Relaxed structures: P-3m1 Ti2O(0001) on P63mc AlN(10-10)

10 cells of Ti2O(0001) on 5 of AlN(10-10), with [14-50] along [2-423]; the film is strained by +3.4% and −0.9% in the plane and −0.8% along its normal. The learned potential PET-MAD placed the film on the substrate, for up to three pairs of terminations. DFT then relaxed up to 6 Å on each side of the interface, with the rest of the substrate held and the rest of the film rigid, and the same atoms of each slab alone.

The interface (70 Al, 70 N, 30 O and 60 Ti atoms), relaxed in r2SCAN+rVV10:
230
Lattice="-6.2031 4.9718 0 -3.1016 -9.9436 0 0 0 46.08" pbc="T T F"
N -6.205 -6.856 7.13
N -3.103 -6.856 7.13
N -6.205 -1.884 7.13
N -3.103 -1.884 7.13
N -6.205 3.088 7.13
Al -6.206 -5.106 7.326
Al -3.104 -5.106 7.326
Al -6.206 -0.134 7.326
Al -3.104 -0.134 7.326
Al -6.206 4.838 7.326
Al -4.653 -7.439 7.896
Al -7.755 -2.468 7.896
Al -4.653 -2.468 7.896
Al -1.552 -2.468 7.896
Al -4.653 2.504 7.896
N -7.757 -4.367 7.96
N -4.655 -4.367 7.96
N -1.553 -4.367 7.96
N -4.655 0.605 7.96
N -1.553 0.605 7.96
N -4.654 -6.879 9.77
Al -7.755 -4.994 9.806
Al -4.654 -4.994 9.806
N -7.755 -1.907 9.77
N -4.654 -1.907 9.77
N -1.552 -1.907 9.77
Al -7.755 -0.022 9.806
Al -4.654 -0.022 9.806
Al -1.552 -0.023 9.806
N -4.654 3.065 9.77
N -3.103 -9.357 10.656
Al -6.204 -7.454 10.652
Al -3.103 -7.454 10.652
N -6.205 -4.386 10.656
N -3.103 -4.386 10.656
Al -6.204 -2.482 10.652
Al -3.103 -2.482 10.652
N -6.205 0.586 10.656
N -3.103 0.586 10.656
Al -6.204 2.49 10.652
N -6.203 -6.878 12.45
N -3.102 -6.878 12.45
Al -6.203 -4.98 12.45
Al -3.102 -4.98 12.45
N -6.203 -1.906 12.45
N -3.102 -1.906 12.45
Al -6.203 -0.008 12.45
Al -3.102 -0.008 12.45
N -6.203 3.066 12.45
Al -6.203 4.963 12.45
Al -4.652 -7.466 13.346
N -7.754 -4.392 13.346
N -4.652 -4.392 13.346
N -1.551 -4.392 13.346
Al -7.754 -2.494 13.346
Al -4.652 -2.494 13.346
Al -1.551 -2.494 13.346
N -4.652 0.58 13.346
N -1.551 0.58 13.346
Al -4.652 2.478 13.346
N -4.652 -6.878 15.137
Al -7.754 -4.98 15.137
Al -4.652 -4.98 15.137
N -7.754 -1.906 15.137
N -4.652 -1.906 15.137
N -1.551 -1.906 15.137
Al -7.754 -0.008 15.137
Al -4.652 -0.008 15.137
Al -1.551 -0.008 15.137
N -4.652 3.066 15.137
N -3.102 -9.364 16.032
Al -3.102 -7.466 16.032
N -6.203 -4.392 16.032
N -3.102 -4.392 16.032
Al -6.203 -2.494 16.032
Al -3.102 -2.494 16.032
N -6.203 0.58 16.032
N -3.102 0.58 16.032
Al -6.203 2.478 16.032
Al -3.102 2.478 16.032
N -6.203 -6.878 17.823
N -3.102 -6.878 17.823
Al -6.203 -4.98 17.823
Al -3.102 -4.98 17.823
N -6.203 -1.906 17.823
N -3.102 -1.906 17.823
Al -6.203 -0.008 17.823
Al -3.102 -0.008 17.823
N -6.203 3.066 17.823
Al -6.203 4.963 17.823
Al -4.652 -7.466 18.718
N -7.754 -4.392 18.718
N -4.652 -4.392 18.718
N -1.551 -4.392 18.718
Al -7.754 -2.494 18.718
Al -4.652 -2.494 18.718
Al -1.551 -2.494 18.718
N -4.652 0.58 18.718
N -1.551 0.58 18.718
Al -4.652 2.478 18.718
N -4.648 -6.875 20.501
Al -7.744 -4.979 20.52
Al -4.651 -4.978 20.529
Al -1.552 -4.977 20.523
N -7.754 -1.9 20.491
N -4.66 -1.901 20.488
N -1.562 -1.902 20.5
Al -4.666 -0.002 20.522
Al -1.553 -0.004 20.526
N -4.651 3.068 20.504
N -3.084 -9.366 21.422
Al -3.093 -7.475 21.377
N -6.199 -4.386 21.45
Al -6.205 -2.486 21.377
Al -3.119 -2.49 21.379
N -6.22 0.591 21.447
N -3.117 0.589 21.414
Al -6.212 2.483 21.384
Al -3.097 2.479 21.389
N -3.096 -4.39 21.451
N -6.206 -1.854 23.131
N -3.175 -1.871 23.136
N -6.172 -6.87 23.167
N -3.07 -6.887 23.152
Al -9.27 -4.983 23.235
Al -3.154 0.014 23.225
N -6.232 3.074 23.152
Al -6.177 -4.999 23.268
Al -3.091 -4.992 23.257
Al -6.229 0.054 23.283
Al -7.711 -2.488 24.047
N -1.55 0.531 24.039
Al -4.612 -7.514 24.064
Al -4.69 -2.487 24.076
Al -1.647 -2.373 24.07
Al -4.656 2.55 24.063
N -4.644 -4.4 24.197
N -4.673 0.632 24.183
N -7.719 -4.424 24.251
N -1.579 -4.373 24.352
Ti -1.716 0.402 26.033
Ti -3.392 -4.526 26.05
Ti -6.164 -3.689 26.133
Ti -6.819 -0.786 26.208
Ti -4.456 1.07 26.215
Ti -8.235 -5.67 26.293
Ti -2.825 -7.59 26.441
Ti -5.582 -6.739 26.467
Ti -1.008 -2.832 26.492
Ti -3.666 -1.678 26.488
Ti -5.029 -4.998 28.418
Ti -5.639 -2.045 28.446
Ti -2.255 -5.965 28.463
Ti -7.805 -4.017 28.469
Ti -0.703 -1.02 28.496
Ti -6.216 0.892 28.538
Ti -4.147 2.921 28.537
Ti -4.425 -7.995 28.584
Ti -2.826 -3.07 28.577
Ti -3.421 -0.043 28.587
O -3.237 -9.331 29.806
O -3.882 -6.333 29.796
O -6.671 -5.344 29.78
O -1.691 -4.384 29.813
O -4.521 -3.374 29.781
O -7.293 -2.366 29.769
O -2.322 -1.394 29.834
O -5.11 -0.42 29.808
O -2.965 1.63 29.843
O -5.766 2.6 29.825
Ti -2.734 -7.675 31.082
Ti -5.533 -6.671 31.086
Ti -8.325 -5.681 31.081
Ti -3.365 -4.696 31.079
Ti -6.153 -3.7 31.073
Ti -1.187 -2.707 31.089
Ti -3.983 -1.715 31.089
Ti -6.771 -0.725 31.076
Ti -1.805 0.28 31.084
Ti -4.601 1.274 31.087
Ti -4.466 -8.013 33.304
Ti -2.295 -6.025 33.304
Ti -5.087 -5.03 33.304
Ti -7.878 -4.036 33.304
Ti -2.916 -3.042 33.304
Ti -5.707 -2.047 33.304
Ti -0.744 -1.053 33.304
Ti -3.536 -0.058 33.304
Ti -6.327 0.936 33.304
Ti -4.156 2.925 33.304
O -3.314 -9.337 34.584
O -3.935 -6.354 34.584
O -6.726 -5.36 34.584
O -1.764 -4.366 34.584
O -4.555 -3.371 34.584
O -7.346 -2.377 34.584
O -2.384 -1.383 34.584
O -5.175 -0.388 34.584
O -3.004 1.601 34.584
O -5.796 2.595 34.584
Ti -2.799 -7.685 35.827
Ti -5.59 -6.69 35.827
Ti -8.382 -5.696 35.827
Ti -3.419 -4.702 35.827
Ti -6.211 -3.707 35.827
Ti -1.248 -2.713 35.827
Ti -4.04 -1.719 35.827
Ti -6.831 -0.724 35.827
Ti -1.869 0.27 35.827
Ti -4.66 1.265 35.827
Ti -4.508 -8.02 38.17
Ti -2.337 -6.032 38.17
Ti -5.128 -5.037 38.17
Ti -7.92 -4.043 38.17
Ti -2.957 -3.048 38.17
Ti -5.749 -2.054 38.17
Ti -0.786 -1.06 38.17
Ti -3.578 -0.065 38.17
Ti -6.369 0.929 38.17
Ti -4.198 2.918 38.17
O -3.405 -9.348 39.039
O -4.025 -6.365 39.039
O -6.817 -5.37 39.039
O -1.854 -4.376 39.039
O -4.645 -3.381 39.039
O -7.437 -2.387 39.039
O -2.474 -1.393 39.039
O -5.266 -0.398 39.039
O -3.095 1.59 39.039
O -5.886 2.585 39.039

The strained slab of P-3m1 Ti2O(0001) alone (30 O and 60 Ti atoms), relaxed in r2SCAN+rVV10:
90
Lattice="-6.2031 4.9718 0 -3.1016 -9.9436 0 0 0 25.92" pbc="T T F"
Ti -2.728 -7.677 6.598
Ti -5.504 -6.676 6.608
Ti -8.32 -5.69 6.598
Ti -3.349 -4.692 6.597
Ti -6.127 -3.701 6.606
Ti -1.163 -2.698 6.606
Ti -3.97 -1.713 6.601
Ti -6.748 -0.712 6.605
Ti -1.784 0.279 6.606
Ti -4.585 1.269 6.595
Ti -4.449 -8.013 8.788
Ti -2.277 -6.025 8.781
Ti -5.068 -5.031 8.789
Ti -7.861 -4.036 8.781
Ti -2.898 -3.042 8.782
Ti -5.689 -2.047 8.788
Ti -0.727 -1.053 8.79
Ti -3.518 -0.059 8.782
Ti -6.309 0.936 8.787
Ti -4.138 2.925 8.78
O -3.304 -9.338 10.083
O -3.924 -6.357 10.082
O -6.72 -5.363 10.08
O -1.756 -4.369 10.081
O -4.545 -3.372 10.082
O -7.34 -2.379 10.081
O -2.378 -1.385 10.082
O -5.165 -0.39 10.082
O -2.998 1.599 10.08
O -5.784 2.592 10.082
Ti -2.786 -7.679 11.359
Ti -5.577 -6.684 11.359
Ti -8.369 -5.69 11.359
Ti -3.406 -4.695 11.359
Ti -6.198 -3.701 11.358
Ti -1.235 -2.707 11.359
Ti -4.027 -1.712 11.36
Ti -6.818 -0.718 11.359
Ti -1.856 0.276 11.359
Ti -4.647 1.271 11.359
Ti -4.515 -8.018 13.579
Ti -2.344 -6.03 13.579
Ti -5.136 -5.036 13.579
Ti -7.927 -4.041 13.579
Ti -2.964 -3.047 13.579
Ti -5.756 -2.052 13.579
Ti -0.793 -1.058 13.579
Ti -3.585 -0.064 13.579
Ti -6.376 0.931 13.579
Ti -4.205 2.919 13.579
O -3.363 -9.343 14.859
O -3.983 -6.36 14.859
O -6.775 -5.365 14.859
O -1.812 -4.371 14.859
O -4.604 -3.377 14.859
O -7.395 -2.382 14.859
O -2.433 -1.388 14.859
O -5.224 -0.393 14.859
O -3.053 1.595 14.859
O -5.845 2.59 14.859
Ti -2.848 -7.69 16.102
Ti -5.639 -6.696 16.102
Ti -3.468 -4.707 16.102
Ti -6.26 -3.712 16.102
Ti -1.297 -2.718 16.102
Ti -4.089 -1.724 16.102
Ti -6.88 -0.729 16.102
Ti -1.917 0.265 16.102
Ti -4.709 1.259 16.102
Ti -5.329 4.243 16.102
Ti -4.557 -8.025 18.445
Ti -2.386 -6.037 18.445
Ti -5.177 -5.042 18.445
Ti -7.969 -4.048 18.445
Ti -3.006 -3.054 18.445
Ti -5.798 -2.059 18.445
Ti -0.835 -1.065 18.445
Ti -3.626 -0.07 18.445
Ti -6.418 0.924 18.445
Ti -4.247 2.913 18.445
O -3.454 -9.353 19.314
O -4.074 -6.37 19.314
O -6.865 -5.375 19.314
O -1.903 -4.381 19.314
O -4.694 -3.387 19.314
O -7.486 -2.392 19.314
O -2.523 -1.398 19.314
O -5.315 -0.404 19.314
O -3.144 1.585 19.314
O -5.935 2.58 19.314

The interface (70 Al, 70 N, 30 O and 60 Ti atoms), relaxed in r2SCAN+rVV10:
230
Lattice="-6.2031 4.9718 0 -3.1016 -9.9436 0 0 0 44.8" pbc="T T F"
N -6.205 -6.856 6.669
N -3.103 -6.856 6.669
N -6.205 -1.884 6.669
N -3.103 -1.884 6.669
N -6.205 3.088 6.669
Al -6.206 -5.106 6.865
Al -3.104 -5.106 6.865
Al -6.206 -0.134 6.865
Al -3.104 -0.134 6.865
Al -6.206 4.838 6.865
Al -4.653 -7.439 7.435
Al -7.755 -2.468 7.435
Al -4.653 -2.468 7.435
Al -1.552 -2.468 7.435
Al -4.653 2.504 7.435
N -7.757 -4.367 7.498
N -4.655 -4.367 7.498
N -1.553 -4.367 7.498
N -4.655 0.605 7.498
N -1.553 0.605 7.498
N -4.654 -6.879 9.308
Al -7.755 -4.994 9.344
Al -4.654 -4.994 9.344
N -7.755 -1.907 9.308
N -4.654 -1.907 9.308
N -1.552 -1.907 9.308
Al -7.755 -0.022 9.344
Al -4.654 -0.022 9.344
Al -1.552 -0.023 9.344
N -4.654 3.065 9.308
N -3.103 -9.357 10.194
Al -6.204 -7.454 10.191
Al -3.103 -7.454 10.191
N -6.205 -4.386 10.194
N -3.103 -4.386 10.194
Al -6.204 -2.482 10.191
Al -3.103 -2.482 10.191
N -6.205 0.586 10.194
N -3.103 0.586 10.194
Al -6.204 2.49 10.191
N -6.203 -6.878 11.989
N -3.102 -6.878 11.989
Al -6.203 -4.98 11.989
Al -3.102 -4.98 11.989
N -6.203 -1.906 11.989
N -3.102 -1.906 11.989
Al -6.203 -0.008 11.989
Al -3.102 -0.008 11.989
N -6.203 3.066 11.989
Al -6.203 4.963 11.989
Al -4.652 -7.466 12.884
N -7.754 -4.392 12.884
N -4.652 -4.392 12.884
N -1.551 -4.392 12.884
Al -7.754 -2.494 12.884
Al -4.652 -2.494 12.884
Al -1.551 -2.494 12.884
N -4.652 0.58 12.884
N -1.551 0.58 12.884
Al -4.652 2.478 12.884
N -4.652 -6.878 14.675
Al -7.754 -4.98 14.675
Al -4.652 -4.98 14.675
N -7.754 -1.906 14.675
N -4.652 -1.906 14.675
N -1.551 -1.906 14.675
Al -7.754 -0.008 14.675
Al -4.652 -0.008 14.675
Al -1.551 -0.008 14.675
N -4.652 3.066 14.675
N -3.102 -9.364 15.57
Al -3.102 -7.466 15.57
N -6.203 -4.392 15.57
N -3.102 -4.392 15.57
Al -6.203 -2.494 15.57
Al -3.102 -2.494 15.57
N -6.203 0.58 15.57
N -3.102 0.58 15.57
Al -6.203 2.478 15.57
Al -3.102 2.478 15.57
N -6.203 -6.878 17.361
N -3.102 -6.878 17.361
Al -6.203 -4.98 17.361
Al -3.102 -4.98 17.361
N -6.203 -1.906 17.361
N -3.102 -1.906 17.361
Al -6.203 -0.008 17.361
Al -3.102 -0.008 17.361
N -6.203 3.066 17.361
Al -6.203 4.963 17.361
Al -4.652 -7.466 18.256
N -7.754 -4.392 18.256
N -4.652 -4.392 18.256
N -1.551 -4.392 18.256
Al -7.754 -2.494 18.256
Al -4.652 -2.494 18.256
Al -1.551 -2.494 18.256
N -4.652 0.58 18.256
N -1.551 0.58 18.256
Al -4.652 2.478 18.256
N -4.657 -6.874 20.033
Al -7.771 -4.982 20.045
N -7.763 -1.897 20.035
N -4.658 3.064 20.034
Al -4.651 -4.971 20.061
Al -1.551 -4.967 20.063
N -4.64 -1.908 20.055
N -1.55 -1.903 20.055
Al -4.651 -0.009 20.061
Al -1.542 -0.009 20.061
Al -3.112 -7.459 20.922
N -6.232 -4.386 20.918
Al -6.212 -2.492 20.904
Al -6.2 2.481 20.933
Al -3.103 2.466 20.901
N -3.102 -9.363 20.987
N -3.098 -4.389 20.968
Al -3.09 -2.503 20.961
N -6.194 0.59 20.961
N -3.09 0.568 20.965
N -6.229 -6.886 22.669
N -3.132 -6.856 22.691
Al -6.259 -4.984 22.707
N -6.225 -1.873 22.673
N -6.166 3.085 22.73
Al -9.285 -4.963 22.828
Al -3.101 -4.949 22.819
N -3.068 -1.907 22.794
Al -6.225 -0.002 22.782
Al -3.06 -0.022 22.775
N -4.735 -4.361 23.507
Al -7.771 -2.454 23.494
Al -4.7 -2.523 23.51
Al -4.626 2.399 23.51
Al -4.679 -7.433 23.562
Al -1.483 -2.542 23.602
N -4.625 0.508 23.645
N -1.523 -4.374 23.687
N -7.741 -4.333 23.72
N -1.541 0.603 23.742
O -4.821 -6.497 25.068
O -8.016 -2.066 25.212
O -5.03 -2.413 25.261
O -4.416 2.465 25.277
O -1.158 -2.117 25.356
Ti -5.289 -4.568 25.533
Ti -4.338 0.546 25.679
O -3.307 -4.455 25.825
Ti -8.234 -3.99 25.807
Ti -1.581 -0.027 25.785
Ti -1.406 -4.026 26.128
O -7.041 -5.374 26.431
O -3.923 -8.316 26.455
Ti -3.233 -6.333 26.499
O -3.209 -0.836 26.485
O -5.989 -0.039 26.478
Ti -5.865 -7.205 26.576
Ti -6.483 -1.978 26.57
Ti -5.659 3.329 26.565
Ti -3.666 -2.73 26.708
Ti -3.912 -8.639 28.439
Ti -7.216 -4.869 28.424
Ti -3.013 -0.705 28.508
Ti -5.846 0.178 28.489
Ti -4.557 -5.745 28.788
Ti -2.398 -3.721 28.834
Ti -5.179 -2.762 28.844
Ti -7.977 -1.748 28.776
Ti -3.673 2.214 28.924
Ti -6.515 3.228 28.937
O -8.492 -3.461 29.903
O -1.373 -0.271 29.905
O -4.161 0.483 29.944
O -5.031 -7.416 29.992
O -2.904 -5.414 30.025
O -5.768 -4.416 29.987
O -6.306 -1.383 30.024
O -6.873 1.473 29.982
O -4.784 3.637 29.997
O -3.521 -2.343 30.055
Ti -3.42 -7.042 31.233
Ti -6.211 -6.048 31.233
Ti -9.003 -5.054 31.233
Ti -4.04 -4.059 31.233
Ti -6.831 -3.065 31.233
Ti -1.869 -2.071 31.233
Ti -4.66 -1.076 31.233
Ti -7.452 -0.082 31.233
Ti -2.489 0.913 31.233
Ti -5.281 1.907 31.233
Ti -3.863 -8.695 33.445
Ti -4.483 -5.712 33.445
Ti -7.275 -4.717 33.445
Ti -2.312 -3.723 33.445
Ti -5.104 -2.729 33.445
Ti -7.895 -1.734 33.445
Ti -2.933 -0.74 33.445
Ti -5.724 0.255 33.445
Ti -3.553 2.243 33.445
Ti -6.344 3.238 33.445
O -5.001 -7.372 34.729
O -2.83 -5.383 34.729
O -5.621 -4.389 34.729
O -8.412 -3.395 34.729
O -3.45 -2.4 34.729
O -6.241 -1.406 34.729
O -1.279 -0.411 34.729
O -4.07 0.583 34.729
O -6.862 1.577 34.729
O -4.691 3.566 34.729
Ti -3.35 -7.035 35.993
Ti -6.141 -6.04 35.993
Ti -8.932 -5.046 35.993
Ti -3.97 -4.052 35.993
Ti -6.761 -3.057 35.993
Ti -1.799 -2.063 35.993
Ti -4.59 -1.069 35.993
Ti -7.382 -0.074 35.993
Ti -2.419 0.92 35.993
Ti -5.211 1.915 35.993
Ti -3.799 -8.693 38.189
Ti -4.419 -5.71 38.189
Ti -7.211 -4.715 38.189
Ti -2.248 -3.721 38.189
Ti -5.04 -2.726 38.189
Ti -7.831 -1.732 38.189
Ti -2.868 -0.738 38.189
Ti -5.66 0.257 38.189
Ti -3.489 2.245 38.189
Ti -6.28 3.24 38.189

The strained slab of P-3m1 Ti2O(0001) alone (30 O and 60 Ti atoms), relaxed in r2SCAN+rVV10:
90
Lattice="-6.2031 4.9718 0 -3.1016 -9.9436 0 0 0 25.92" pbc="T T F"
O -5.202 -7.353 6.642
O -3.031 -5.365 6.642
O -5.822 -4.37 6.642
O -8.614 -3.376 6.642
O -3.651 -2.381 6.642
O -6.442 -1.387 6.642
O -1.48 -0.393 6.642
O -4.271 0.602 6.642
O -7.063 1.596 6.642
O -4.892 3.585 6.642
Ti -3.514 -7.014 7.474
Ti -6.305 -6.019 7.474
Ti -9.096 -5.025 7.474
Ti -4.134 -4.031 7.474
Ti -6.925 -3.036 7.474
Ti -1.963 -2.042 7.473
Ti -4.754 -1.047 7.474
Ti -7.546 -0.053 7.474
Ti -2.583 0.941 7.474
Ti -5.375 1.936 7.474
Ti -3.987 -8.668 9.86
Ti -4.608 -5.685 9.86
Ti -7.399 -4.691 9.86
Ti -2.436 -3.696 9.86
Ti -5.228 -2.702 9.86
Ti -8.019 -1.708 9.86
Ti -3.057 -0.713 9.86
Ti -5.848 0.281 9.86
Ti -3.677 2.27 9.86
Ti -6.468 3.264 9.86
O -5.119 -7.351 11.101
O -2.948 -5.362 11.101
O -5.74 -4.368 11.101
O -8.531 -3.374 11.101
O -3.568 -2.38 11.101
O -6.36 -1.385 11.101
O -1.397 -0.391 11.101
O -4.189 0.604 11.101
O -6.98 1.598 11.101
O -4.809 3.587 11.101
Ti -3.467 -7.023 12.348
Ti -6.258 -6.029 12.348
Ti -9.05 -5.034 12.348
Ti -4.087 -4.04 12.348
Ti -6.879 -3.046 12.348
Ti -1.916 -2.051 12.348
Ti -4.707 -1.057 12.348
Ti -7.499 -0.063 12.348
Ti -2.536 0.932 12.348
Ti -5.328 1.926 12.348
Ti -3.91 -8.675 14.56
Ti -4.53 -5.692 14.56
Ti -7.322 -4.698 14.56
Ti -2.359 -3.704 14.56
Ti -5.151 -2.709 14.56
Ti -7.942 -1.715 14.56
Ti -2.98 -0.72 14.56
Ti -5.771 0.274 14.56
Ti -3.6 2.263 14.56
Ti -6.391 3.257 14.56
O -5.048 -7.353 15.844
O -2.877 -5.364 15.844
O -5.668 -4.37 15.844
O -8.46 -3.375 15.844
O -3.497 -2.381 15.844
O -6.288 -1.387 15.844
O -1.326 -0.392 15.844
O -4.117 0.602 15.844
O -6.909 1.597 15.844
O -4.738 3.585 15.844
Ti -3.397 -7.015 17.107
Ti -6.188 -6.021 17.107
Ti -8.98 -5.027 17.107
Ti -4.017 -4.032 17.107
Ti -6.808 -3.038 17.107
Ti -1.846 -2.044 17.107
Ti -4.637 -1.049 17.107
Ti -7.429 -0.055 17.107
Ti -2.466 0.94 17.107
Ti -5.258 1.934 17.107
Ti -3.846 -8.673 19.303
Ti -4.466 -5.69 19.303
Ti -7.258 -4.696 19.303
Ti -2.295 -3.702 19.303
Ti -5.087 -2.707 19.303
Ti -7.878 -1.713 19.303
Ti -2.916 -0.718 19.303
Ti -5.707 0.276 19.303
Ti -3.536 2.265 19.303
Ti -6.327 3.259 19.303
